Relaxed structures: R-3c AlF3(01-12) on P42/mnm SnO2(100)

2 cells of AlF3(01-12) on 3 of SnO2(100), with [2-1-10] along [010]; the film is strained by −0.9% and −3.8% in the plane and −0.2% along its normal. The learned potential PET-MAD placed the film on the substrate, for up to three pairs of terminations. DFT then relaxed up to 6 Å on each side of the interface, with the rest of the substrate held and the rest of the film rigid, and the same atoms of each slab alone.

The strained slab of R-3c AlF3(01-12) alone (24 Al and 72 F atoms), relaxed in r2SCAN+rVV10:
96
Lattice="0 4.7519 0 -9.6145 0 0 0 0 34.56" pbc="T T F"
F -6.838 1.021 6.905
F -1.959 1.02 6.897
F -5.182 2.583 8.173
F -0.369 2.591 8.193
F -7.609 3.116 8.242
F -2.815 3.094 8.221
Al -6.667 1.574 8.466
Al -1.845 1.571 8.465
Al -9.034 3.918 8.826
Al -4.23 3.906 8.817
F -5.669 0.122 8.964
F -0.863 0.122 8.999
F -8.153 0.67 9.037
F -3.342 0.661 8.998
F -6.519 2.048 10.316
F -1.714 2.047 10.315
F -8.927 3.349 10.456
F -4.12 3.352 10.451
F -7.311 0.063 11.705
F -2.506 0.061 11.702
F -4.9 0.65 11.706
F -0.089 0.651 11.708
Al -6.392 1.556 12.059
Al -1.583 1.553 12.057
Al -8.79 3.927 12.148
Al -3.984 3.927 12.148
F -7.875 2.435 12.499
F -3.064 2.436 12.497
F -5.482 3.036 12.498
F -0.67 3.029 12.498
F -6.257 1.055 13.829
F -1.449 1.055 13.829
F -8.641 4.463 13.828
F -3.833 4.463 13.828
F -9.475 2.47 15.166
F -4.668 2.47 15.166
F -7.068 3.051 15.179
F -2.26 3.051 15.179
Al -6.151 1.571 15.553
Al -1.343 1.571 15.553
Al -8.555 3.947 15.553
Al -3.748 3.947 15.553
F -5.234 0.091 15.932
F -0.427 0.091 15.932
F -7.636 0.673 15.939
F -2.828 0.673 15.939
F -6.047 2.087 17.277
F -1.24 2.087 17.277
F -8.47 3.431 17.278
F -3.663 3.431 17.278
F -6.881 0.094 18.614
F -2.074 0.094 18.614
F -9.281 0.675 18.628
F -4.474 0.675 18.628
Al -5.961 1.571 19.002
Al -1.154 1.571 19.002
Al -8.364 3.947 19.002
Al -3.557 3.947 19.002
F -7.448 2.467 19.381
F -2.64 2.467 19.381
F -5.042 3.05 19.387
F -0.234 3.05 19.387
F -5.876 1.055 20.727
F -1.069 1.055 20.727
F -8.26 4.463 20.726
F -3.453 4.463 20.726
F -9.095 2.47 22.063
F -4.287 2.47 22.063
F -6.687 3.051 22.077
F -1.88 3.051 22.077
Al -5.77 1.563 22.415
Al -0.963 1.563 22.415
Al -8.166 3.937 22.503
Al -3.358 3.937 22.503
F -4.852 0.09 22.846
F -0.045 0.09 22.846
F -7.252 0.683 22.855
F -2.444 0.683 22.855
F -5.631 2.135 24.11
F -0.823 2.135 24.11
F -8.045 3.446 24.253
F -3.238 3.446 24.253
F -6.409 0.073 25.555
F -1.601 0.073 25.555
F -8.889 0.618 25.609
F -4.082 0.618 25.609
Al -5.525 1.582 25.745
Al -0.718 1.582 25.745
Al -7.9 3.918 26.115
Al -3.093 3.918 26.115
F -6.944 2.384 26.344
F -2.137 2.384 26.344
F -9.381 2.906 26.389
F -4.574 2.906 26.389
F -7.751 4.463 27.688
F -2.943 4.463 27.688
